Relaxed surfaces of AsIrLi2 (F-43m)

Miller indices refer to the conventional cell with roughly a = 5.9 Å. A slab's termination, or an adsorbate's site, needn't be the most stable one. Unless it was free, the lattice is the bulk crystal's, which may come from another functional.

A (111) slab (5 As, 5 Ir and 10 Li atoms), relaxed in r2SCAN with the first 10 atoms held:
20
Lattice="4.1862 0 0 -2.0931 3.6253 0 0 0 30.5555" pbc="T T F"
Ir 0 0 11.432
As 0 2.417 12.287
Li 2.093 1.208 13.141
Li 0 0 13.996
Ir 0 2.417 14.85
As 2.093 1.208 15.705
Li 0 0 16.559
Li 0 2.417 17.414
Ir 2.093 1.208 18.268
As 0 0 19.123
Li 0 2.417 7.038
Ir 2.093 1.208 8.319
As 0 0 8.665
Li 0 2.417 9.72
Li 2.093 1.208 10.724
Li 0 2.417 19.87
Li 2.093 1.208 20.824
Ir 0 0 21.873
As 0 2.417 22.359
Li 2.093 1.208 23.381

A (331) slab (16 As, 16 Ir and 32 Li atoms), relaxed in r2SCAN with the first 24 atoms held:
64
Lattice="8.3723 0 0 2.0931 9.1236 0 0 0 24.8458" pbc="T T F"
As 4.186 6.723 10.555
As 8.372 6.723 10.555
Li 2.093 5.282 10.895
Li 6.279 5.282 10.895
Li 4.186 3.841 11.235
Li 8.372 3.841 11.235
Ir 2.093 2.401 11.574
Ir 6.279 2.401 11.574
As 4.186 0.96 11.914
As 8.372 0.96 11.914
Li 4.186 8.643 12.253
Li 8.372 8.643 12.253
Li 2.093 7.203 12.593
Li 6.279 7.203 12.593
Ir 4.186 5.762 12.932
Ir 8.372 5.762 12.932
As 2.093 4.322 13.272
As 6.279 4.322 13.272
Li 4.186 2.881 13.611
Li 8.372 2.881 13.611
Li 2.093 1.441 13.951
Li 6.279 1.441 13.951
Ir 0 0 14.29
Ir 4.186 0 14.29
Li 3.961 2.797 7.033
Li 8.449 2.864 7.141
Li 6.232 5.38 7.31
Ir 6.18 1.259 7.815
Li 8.376 7.602 7.785
As 4.12 0.004 7.868
As 8.301 0.134 7.856
Li 4.081 7.618 7.882
Ir 2.042 1.266 8.073
Li 2.048 5.999 8.29
As 6.259 3.356 8.975
As 2.032 3.538 9.002
Ir 4.275 4.891 8.995
Ir 8.213 4.905 8.986
Ir 6.273 7.038 9.213
Li 4.144 2.127 9.539
Li 8.314 1.944 9.611
Li 5.819 0.1 9.942
Li 2.677 0.027 10.037
Ir 2.126 8.255 10.165
As 4.158 7.703 14.569
As 8.405 7.706 14.563
Li 2.092 6.202 14.894
Li 6.283 6.413 14.931
Li 4.541 4.494 15.28
Li 8.034 4.493 15.279
Ir 2.101 3.431 15.691
As 4.146 1.916 15.945
As 8.42 1.867 15.967
Li 6.125 0.269 16.442
Li 2.184 0.409 16.378
Ir 6.289 2.916 16.445
Ir 4.237 6.513 16.666
Ir 8.319 6.51 16.673
Li 2.102 8.06 17.004
As 2.093 5.455 17.224
As 6.282 5.22 17.273
Li 8.516 3.84 17.802
Li 4.056 3.86 17.806
Li 6.259 7.708 17.838

A (110) slab (7 As, 7 Ir and 14 Li atoms), relaxed in r2SCAN with the first 12 atoms held:
28
Lattice="4.1862 0 0 0 5.9201 0 0 0 26.8785" pbc="T T F"
As 0 0 11.346
Ir 2.093 1.48 11.346
Li 0 2.96 11.346
Li 2.093 4.44 11.346
Li 2.093 0 13.439
Li 0 1.48 13.439
As 2.093 2.96 13.439
Ir 0 4.44 13.439
As 0 0 15.532
Ir 2.093 1.48 15.532
Li 0 2.96 15.532
Li 2.093 4.44 15.532
Li 0 2.014 5.878
Li 2.093 4.264 6.519
As 0 5.761 7.164
Ir 2.093 1.327 7.359
Ir 0 3.448 7.993
Li 2.093 5.363 8.993
As 2.093 2.836 9.208
Li 0 1.216 9.263
Li 0 1.216 17.616
As 2.093 2.836 17.67
Li 2.093 5.363 17.885
Ir 0 3.448 18.885
Ir 2.093 1.327 19.52
As 0 5.761 19.714
Li 2.093 4.264 20.359
Li 0 2.014 21.001

A (210) slab (16 As, 16 Ir and 32 Li atoms), relaxed in r2SCAN with the first 20 atoms held:
64
Lattice="5.9201 0 0 0 13.2378 0 0 0 24.9103" pbc="T T F"
Li 1.48 3.309 11.131
Ir 4.44 3.309 11.131
Ir 1.48 9.928 11.131
Li 4.44 9.928 11.131
As 0 1.324 11.793
Li 2.96 1.324 11.793
Li 0 7.943 11.793
As 2.96 7.943 11.793
Ir 1.48 5.957 12.455
Li 4.44 5.957 12.455
Li 1.48 12.576 12.455
Ir 4.44 12.576 12.455
Li 0 3.971 13.117
As 2.96 3.971 13.117
As 0 10.59 13.117
Li 2.96 10.59 13.117
Ir 1.48 1.986 13.779
Li 4.44 1.986 13.779
Li 1.48 8.605 13.779
Ir 4.44 8.605 13.779
Li 3.616 12.591 6.613
Li 1.382 2.403 6.953
Ir 4.392 1.552 7.645
Li 0.17 6.852 7.616
As 0.113 13.116 7.751
Li 4.677 4.266 8.027
As 2.981 6.368 7.972
Li 3.345 9.027 8.102
Li 1.513 11.029 8.322
Ir 2.299 0.256 8.681
Ir 4.489 11.385 8.748
Ir 1.449 4.654 8.758
As 5.827 9.331 9.145
As 2.943 2.69 9.186
Li 0.355 2.116 9.275
Li 1.514 7.4 9.795
Ir 4.427 7.373 9.776
Li 4.46 0.627 9.975
Li 0.364 12.237 10.324
Li 3.08 5.336 10.47
As 5.852 5.351 10.491
As 2.946 11.884 10.509
As 5.906 6.649 14.401
Li 0.12 13.197 14.44
As 2.892 13.182 14.42
Li 3.324 6.296 14.586
Li 1.5 4.668 14.936
Li 4.474 11.133 15.115
Ir 1.467 11.16 15.134
Li 3.315 3.179 15.635
As 5.903 2.605 15.724
As 2.867 9.202 15.765
Ir 4.409 0.641 16.152
Ir 5.259 5.039 16.229
Ir 1.529 7.148 16.162
Li 4.473 7.504 16.588
Li 0.385 9.506 16.808
Li 1.717 1.029 16.883
As 0.021 12.165 16.938
As 3.073 5.417 17.159
Ir 1.432 3.743 17.265
Li 3.131 11.681 17.294
Li 4.342 2.892 17.957
Li 0.656 5.942 18.297
